Relaxed structures: P63mc BeO(11-20) on I-42d SiO2(101)

2 cells of BeO(11-20) on 2 of SiO2(101), with [1-100] along [010]; the film is strained by +4.9% and +0.6% in the plane and −1.0% along its normal. The learned potential PET-MAD placed the film on the substrate, for up to three pairs of terminations. DFT then relaxed up to 6 Å on each side of the interface, with the rest of the substrate held and the rest of the film rigid, and the same atoms of each slab alone.

The strained slab of P63mc BeO(11-20) alone (48 Be and 48 O atoms), relaxed in r2SCAN+rVV10:
96
Lattice="4.8856 0 0 0 8.7825 0 0 0 28" pbc="T T F"
O 1.947 0.089 6.749
O 3.44 2.284 6.749
O 1.947 4.48 6.749
O 3.44 6.676 6.749
Be 3.317 0.776 6.917
Be 2.07 2.971 6.917
Be 3.317 5.167 6.917
Be 2.07 7.362 6.917
O 4.34 0.131 7.984
Be 1.049 0.662 7.953
O 1.047 2.326 7.984
Be 4.338 2.858 7.953
O 4.34 4.522 7.984
Be 1.049 5.053 7.953
O 1.047 6.718 7.984
Be 4.338 7.249 7.953
O 1.893 0.132 9.353
Be 3.507 0.666 9.365
O 3.494 2.328 9.353
Be 1.88 2.862 9.365
O 1.893 4.523 9.353
Be 3.507 5.058 9.365
O 3.494 6.719 9.353
Be 1.88 7.253 9.365
O 4.342 0.131 10.673
Be 1.067 0.664 10.669
O 1.046 2.326 10.673
Be 4.321 2.86 10.669
O 4.342 4.522 10.673
Be 1.067 5.056 10.669
O 1.046 6.718 10.673
Be 4.321 7.251 10.669
O 1.895 0.131 12.001
Be 3.51 0.667 12.001
O 3.49 2.327 12.001
Be 1.882 2.862 12.001
O 1.895 4.522 12.001
Be 3.51 5.058 12.001
O 3.49 6.718 12.001
Be 1.882 7.254 12.001
O 4.338 0.131 13.332
Be 1.067 0.667 13.332
O 1.047 2.327 13.332
Be 4.325 2.862 13.332
O 4.338 4.522 13.332
Be 1.067 5.058 13.332
O 1.047 6.718 13.332
Be 4.325 7.254 13.332
O 1.895 0.131 14.662
Be 3.51 0.667 14.663
O 3.49 2.327 14.662
Be 1.882 2.862 14.663
O 1.895 4.522 14.662
Be 3.51 5.058 14.663
O 3.49 6.718 14.662
Be 1.882 7.254 14.663
O 4.338 0.131 15.993
Be 1.067 0.667 15.993
O 1.047 2.327 15.993
Be 4.325 2.862 15.993
O 4.338 4.522 15.993
Be 1.067 5.058 15.993
O 1.047 6.718 15.993
Be 4.325 7.254 15.993
O 1.895 0.131 17.324
Be 3.51 0.667 17.324
O 3.49 2.327 17.324
Be 1.882 2.862 17.324
O 1.895 4.522 17.324
Be 3.51 5.058 17.324
O 3.49 6.718 17.324
Be 1.882 7.254 17.324
O 4.335 0.132 18.642
Be 1.062 0.669 18.627
O 1.051 2.328 18.641
Be 4.324 2.864 18.628
O 4.335 4.524 18.642
Be 1.062 5.06 18.627
O 1.051 6.72 18.641
Be 4.324 7.255 18.628
O 1.898 0.129 20.005
Be 3.491 0.662 20.033
O 3.489 2.324 20.006
Be 1.895 2.858 20.032
O 1.898 4.52 20.005
Be 3.491 5.053 20.033
O 3.489 6.715 20.006
Be 1.895 7.249 20.032
Be 0.873 0.772 21.069
Be 4.515 2.968 21.068
Be 0.873 5.163 21.069
Be 4.515 7.359 21.068
O 4.386 0.086 21.242
O 1 2.281 21.243
O 4.386 4.477 21.242
O 1 6.673 21.243

The interface (48 Be, 88 O and 20 Si atoms), relaxed in r2SCAN+rVV10:
156
Lattice="4.8856 0 0 0 8.7825 0 0 0 50.4" pbc="T T F"
O 2.975 2.514 7.31
Si 2.403 2.222 8.702
O 1.163 1.141 8.879
O 3.547 5.538 8.911
Si 4.617 6.591 9.364
O 4.251 8.094 9.399
O 1.742 3.575 9.487
O 1.177 6.148 9.736
O 3.536 1.757 9.848
Si 4.835 0.843 9.858
Si 2.328 4.968 9.876
O 0.502 0.658 11.369
O 2.955 5.136 11.356
Si 0 0.629 12.903
Si 2.443 5.02 12.903
O 1.221 3.969 12.972
O 3.664 8.36 12.972
O 4.359 2.066 13.411
O 1.916 6.458 13.411
O 1.221 0.164 13.849
O 3.664 4.555 13.849
Si 0 3.504 13.918
Si 2.443 7.895 13.918
O 0.527 3.425 15.441
O 2.97 7.816 15.441
O 3.664 2.295 17.032
Si 0 3.347 16.963
O 1.221 6.687 17.032
Si 2.443 7.738 16.963
O 1.916 0.393 17.471
O 4.359 4.784 17.471
O 1.221 2.882 17.909
O 3.664 7.273 17.909
Si 2.443 1.831 17.978
Si 0 6.222 17.978
O 2.97 1.752 19.5
O 0.527 6.143 19.5
Si 2.443 1.673 21.023
Si 0 6.065 21.023
O 1.221 0.622 21.092
O 3.664 5.013 21.092
O 1.916 3.111 21.53
O 4.359 7.502 21.53
Si 0 0.146 22.04
O 3.667 1.205 21.976
Si 2.444 4.559 22.039
O 1.219 5.603 21.964
O 2.996 4.593 23.559
O 0.512 8.707 23.552
O 0.939 4.052 25.027
Si 0.381 0.245 25.12
Si 2.411 4.685 25.062
O 4.635 1.709 25.24
O 2.301 6.225 25.595
O 1.857 0.041 25.775
O 4.324 7.943 25.901
Si 4.864 3.143 25.985
O 3.433 3.939 26.061
Si 2.793 7.596 26.248
O 0.586 2.935 27.392
O 2.708 7.487 27.933
Be 1.377 2.305 28.52
O 1.358 0.712 28.639
O 1.554 5.146 28.637
Be 1.518 6.63 28.639
Be 2.747 0.183 28.671
O 2.894 2.842 28.694
Be 2.876 4.34 28.678
Be 0.533 0.155 29.811
O 3.798 0.579 29.807
Be 3.819 2.313 29.819
Be 0.614 4.44 29.776
O 3.905 5.035 29.807
O 0.591 7.226 29.815
O 0.509 2.836 29.945
Be 4.05 6.564 30.055
O 3.043 7.19 31.132
Be 3.004 0.112 31.185
O 1.397 0.604 31.217
Be 1.378 2.287 31.192
O 2.999 2.806 31.246
Be 3.022 4.437 31.21
O 1.435 5.011 31.214
Be 1.442 6.641 31.206
Be 0.586 0.087 32.519
O 3.855 0.596 32.514
Be 3.842 2.275 32.526
Be 0.598 4.452 32.519
O 3.868 5.012 32.517
Be 3.862 6.657 32.549
O 0.58 7.191 32.51
O 0.562 2.804 32.554
Be 3.033 0.072 33.855
O 1.418 0.608 33.854
Be 1.405 2.268 33.855
O 3.013 2.803 33.855
Be 3.033 4.464 33.855
O 1.418 4.999 33.854
Be 1.405 6.659 33.855
O 3.013 7.195 33.855
Be 0.59 0.072 35.185
O 3.861 0.608 35.185
Be 3.848 2.268 35.185
O 0.57 2.803 35.185
Be 0.59 4.464 35.185
O 3.861 4.999 35.185
Be 3.848 6.659 35.185
O 0.57 7.195 35.185
Be 3.033 0.072 36.516
O 1.418 0.608 36.516
Be 1.405 2.268 36.516
O 3.013 2.803 36.516
Be 3.033 4.464 36.516
O 1.418 4.999 36.516
Be 1.405 6.659 36.516
O 3.013 7.195 36.516
Be 0.59 0.072 37.847
O 3.861 0.608 37.847
Be 3.848 2.268 37.847
O 0.57 2.803 37.847
Be 0.59 4.464 37.847
O 3.861 4.999 37.847
Be 3.848 6.659 37.847
O 0.57 7.195 37.847
Be 3.033 0.072 39.178
O 1.418 0.608 39.178
Be 1.405 2.268 39.178
O 3.013 2.803 39.178
Be 3.033 4.464 39.178
O 1.418 4.999 39.178
Be 1.405 6.659 39.178
O 3.013 7.195 39.178
Be 0.585 0.07 40.48
O 3.858 0.607 40.496
Be 3.847 2.266 40.481
O 0.574 2.802 40.495
Be 0.585 4.461 40.48
O 3.858 4.998 40.496
Be 3.847 6.657 40.481
O 0.574 7.193 40.495
Be 3.014 0.077 41.887
O 1.421 0.611 41.858
Be 1.419 2.273 41.885
O 3.012 2.806 41.86
Be 3.014 4.468 41.887
O 1.421 5.002 41.858
Be 1.419 6.664 41.885
O 3.012 7.197 41.86
Be 4.038 2.162 42.922
Be 0.396 4.358 42.922
Be 4.038 6.553 42.922
Be 0.396 8.749 42.922
O 3.909 0.653 43.096
O 0.524 2.849 43.096
O 3.909 5.044 43.096
O 0.524 7.24 43.096
